Relaxed surfaces of Ta3Co3GaSn2 (Imm2)

Miller indices refer to the conventional cell with roughly a = 4.2 Å, b = 12.5 Å, c = 5.9 Å. A slab's termination, or an adsorbate's site, needn't be the most stable one. Unless it was free, the lattice is the bulk crystal's, which may come from another functional.

A (010) slab (12 Co, 4 Ga, 8 Sn and 12 Ta atoms), relaxed in RPBE:
36
Lattice="5.9582 0 0 0 8.3436 0 0 0 25.4995" pbc="T T F"
Sn 0.257 0 7.187
Sn 0.257 4.172 7.187
Co 4.463 2.086 7.577
Co 4.463 6.258 7.577
Ta 3.108 0 7.818
Ta 3.108 4.172 7.818
Co 1.497 0 9.576
Ta 5.862 2.086 9.553
Co 1.497 4.172 9.576
Ta 5.862 6.258 9.553
Ga 2.896 2.086 9.675
Ga 2.896 6.258 9.675
Ta 2.958 0 11.638
Ta 2.958 4.172 11.638
Sn 5.939 0 11.708
Co 4.412 2.086 11.652
Sn 5.939 4.172 11.708
Co 4.412 6.258 11.652
Co 1.433 0 13.847
Sn 2.96 2.086 13.791
Co 1.433 4.172 13.847
Sn 2.96 6.258 13.791
Ta 5.937 2.086 13.861
Ta 5.937 6.258 13.861
Ga 5.875 0 15.824
Ga 5.875 4.172 15.824
Ta 2.883 0 15.947
Co 4.476 2.086 15.923
Ta 2.883 4.172 15.947
Co 4.476 6.258 15.923
Ta 0.129 2.086 17.681
Ta 0.129 6.258 17.681
Co 1.483 0 17.922
Co 1.483 4.172 17.922
Sn 3.236 2.086 18.312
Sn 3.236 6.258 18.312

A (010) slab with H added as an adsorbate (24 Co, 8 Ga, 1 H, 16 Sn and 24 Ta atoms), relaxed in RPBE with the first 36 atoms held:
73
Lattice="5.9582 8.3436 0 -5.9582 8.3436 0 0 0 25.4995" pbc="T T F"
Sn 0.257 4.172 5.937
Sn -5.701 8.344 5.937
Sn 0.257 8.344 5.937
Sn 0.257 12.516 5.937
Co -1.496 6.258 6.327
Co 4.463 6.258 6.327
Co -1.496 10.43 6.327
Co 4.463 10.43 6.327
Ta -2.851 4.172 6.568
Ta -2.851 8.344 6.568
Ta 3.108 8.344 6.568
Ta -2.851 12.516 6.568
Ta -0.096 2.086 8.303
Co 1.497 4.172 8.326
Ta -0.096 6.258 8.303
Co -4.461 8.344 8.326
Co 1.497 8.344 8.326
Ta -0.096 10.43 8.303
Co 1.497 12.516 8.326
Ta -0.096 14.601 8.303
Ga -3.062 6.258 8.425
Ga 2.896 6.258 8.425
Ga -3.062 10.43 8.425
Ga 2.896 10.43 8.425
Ta 2.958 4.172 10.388
Co -1.546 6.258 10.402
Co 4.412 6.258 10.402
Ta -3 8.344 10.388
Ta 2.958 8.344 10.388
Co -1.546 10.43 10.402
Co 4.412 10.43 10.402
Ta 2.958 12.516 10.388
Sn -0.019 4.172 10.458
Sn -0.019 8.344 10.458
Sn 5.939 8.344 10.458
Sn -0.019 12.516 10.458
Sn -2.999 6.258 12.542
Sn 2.956 6.263 12.538
Sn -3.002 10.424 12.538
Sn 2.96 10.43 12.542
Ta -0.023 2.088 12.613
Co 1.439 4.172 12.592
Ta -0.023 6.256 12.613
Co -4.527 8.344 12.6
Co 1.431 8.343 12.6
Ta -0.02 10.425 12.612
Co 1.433 12.516 12.6
Ta -0.02 14.606 12.612
Ga -0.057 4.172 14.547
Ga -0.086 8.316 14.583
Ga 5.873 8.372 14.583
Ga -0.075 12.516 14.579
Co -1.493 2.104 14.686
Ta 2.939 4.172 14.665
Co -1.493 6.239 14.686
Ta -3.08 8.341 14.696
Ta 2.878 8.347 14.696
Co -1.477 10.423 14.667
Ta 2.873 12.516 14.698
Co -1.477 14.608 14.667
Ta 0.13 10.405 16.424
Ta 0.13 14.626 16.424
Ta 0.068 2.132 16.494
Ta 0.068 6.212 16.494
Co 1.442 4.172 16.697
Co 1.454 8.3 16.67
Co -4.504 8.387 16.67
Co 1.46 12.516 16.669
Sn 3.181 6.217 17.003
Sn -2.778 10.47 17.003
Sn -2.785 6.281 17.052
Sn 3.173 10.407 17.052
H -0.014 4.172 17.423

A (010) slab with H added as an adsorbate (24 Co, 8 Ga, 1 H, 16 Sn and 24 Ta atoms), relaxed in RPBE with the first 36 atoms held:
73
Lattice="5.9582 8.3436 0 -5.9582 8.3436 0 0 0 25.4995" pbc="T T F"
Sn 0.257 4.172 5.937
Sn -5.701 8.344 5.937
Sn 0.257 8.344 5.937
Sn 0.257 12.516 5.937
Co -1.496 6.258 6.327
Co 4.463 6.258 6.327
Co -1.496 10.43 6.327
Co 4.463 10.43 6.327
Ta -2.851 4.172 6.568
Ta -2.851 8.344 6.568
Ta 3.108 8.344 6.568
Ta -2.851 12.516 6.568
Ta -0.096 2.086 8.303
Co 1.497 4.172 8.326
Ta -0.096 6.258 8.303
Co -4.461 8.344 8.326
Co 1.497 8.344 8.326
Ta -0.096 10.43 8.303
Co 1.497 12.516 8.326
Ta -0.096 14.601 8.303
Ga -3.062 6.258 8.425
Ga 2.896 6.258 8.425
Ga -3.062 10.43 8.425
Ga 2.896 10.43 8.425
Ta 2.958 4.172 10.388
Co -1.546 6.258 10.402
Co 4.412 6.258 10.402
Ta -3 8.344 10.388
Ta 2.958 8.344 10.388
Co -1.546 10.43 10.402
Co 4.412 10.43 10.402
Ta 2.958 12.516 10.388
Sn -0.019 4.172 10.458
Sn -0.019 8.344 10.458
Sn 5.939 8.344 10.458
Sn -0.019 12.516 10.458
Sn 2.957 6.258 12.539
Sn -3.001 10.434 12.533
Sn 2.957 10.425 12.533
Ta -0.021 2.083 12.611
Co 1.43 4.175 12.597
Sn -2.993 6.258 12.557
Ta -0.026 6.258 12.615
Co -4.522 8.346 12.597
Co 1.43 8.341 12.597
Ta -0.021 10.432 12.611
Co 1.436 12.513 12.597
Ta -0.02 14.601 12.611
Ga -0.082 4.173 14.576
Ga -0.082 8.343 14.576
Ga 5.889 8.334 14.584
Ga -0.069 12.525 14.584
Co -1.48 2.079 14.664
Ta 2.891 4.171 14.688
Co -1.491 6.258 14.709
Ta 2.891 8.345 14.688
Ta -3.063 8.373 14.696
Co -1.48 10.436 14.664
Ta 2.895 12.486 14.696
Co -1.485 14.601 14.676
Ta 0.109 2.088 16.43
Ta 0.187 6.258 16.442
Ta 0.109 10.427 16.43
Ta 0.044 14.601 16.479
Co 1.494 4.166 16.657
Co -4.482 8.347 16.669
Co 1.494 8.35 16.657
Co 1.476 12.513 16.669
Sn -2.892 6.258 16.896
Sn 3.2 6.258 17.076
Sn -2.739 10.425 17.061
Sn 3.219 10.434 17.061
H -0.994 6.258 17.907

A (010) slab (24 Co, 8 Ga, 16 Sn and 24 Ta atoms), relaxed in RPBE with the first 36 atoms held:
72
Lattice="5.9582 8.3436 0 -5.9582 8.3436 0 0 0 25.4995" pbc="T T F"
Sn 0.257 4.172 5.937
Sn -5.701 8.344 5.937
Sn 0.257 8.344 5.937
Sn 0.257 12.516 5.937
Co -1.496 6.258 6.327
Co 4.463 6.258 6.327
Co -1.496 10.43 6.327
Co 4.463 10.43 6.327
Ta -2.851 4.172 6.568
Ta -2.851 8.344 6.568
Ta 3.108 8.344 6.568
Ta -2.851 12.516 6.568
Ta -0.096 2.086 8.303
Co 1.497 4.172 8.326
Ta -0.096 6.258 8.303
Co -4.461 8.344 8.326
Co 1.497 8.344 8.326
Ta -0.096 10.43 8.303
Co 1.497 12.516 8.326
Ta -0.096 14.601 8.303
Ga -3.062 6.258 8.425
Ga 2.896 6.258 8.425
Ga -3.062 10.43 8.425
Ga 2.896 10.43 8.425
Ta 2.958 4.172 10.388
Co -1.546 6.258 10.402
Co 4.412 6.258 10.402
Ta -3 8.344 10.388
Ta 2.958 8.344 10.388
Co -1.546 10.43 10.402
Co 4.412 10.43 10.402
Ta 2.958 12.516 10.388
Sn -0.019 4.172 10.458
Sn -0.019 8.344 10.458
Sn 5.939 8.344 10.458
Sn -0.019 12.516 10.458
Sn -2.999 6.258 12.541
Sn 2.959 6.257 12.541
Sn -2.999 10.43 12.541
Sn 2.96 10.429 12.541
Ta -0.021 2.086 12.612
Co 1.434 4.172 12.597
Ta -0.021 6.258 12.612
Co -4.525 8.344 12.597
Co 1.433 8.344 12.597
Ta -0.021 10.43 12.611
Co 1.433 12.516 12.597
Ta -0.021 14.601 12.611
Ga -0.082 4.172 14.575
Ga -0.081 8.344 14.574
Ga 5.877 8.344 14.574
Ga -0.081 12.516 14.574
Co -1.482 2.086 14.673
Ta 2.883 4.172 14.696
Co -1.482 6.258 14.673
Ta -3.075 8.344 14.696
Ta 2.883 8.344 14.696
Co -1.482 10.43 14.673
Ta 2.883 12.516 14.695
Co -1.482 14.601 14.673
Ta 0.127 2.085 16.432
Ta 0.127 6.259 16.432
Ta 0.126 10.43 16.432
Ta 0.126 14.601 16.432
Co 1.482 4.172 16.671
Co -4.476 8.342 16.671
Co 1.483 8.345 16.671
Co 1.483 12.516 16.67
Sn -2.723 6.257 17.062
Sn 3.234 6.257 17.061
Sn -2.724 10.43 17.061
Sn 3.235 10.43 17.062
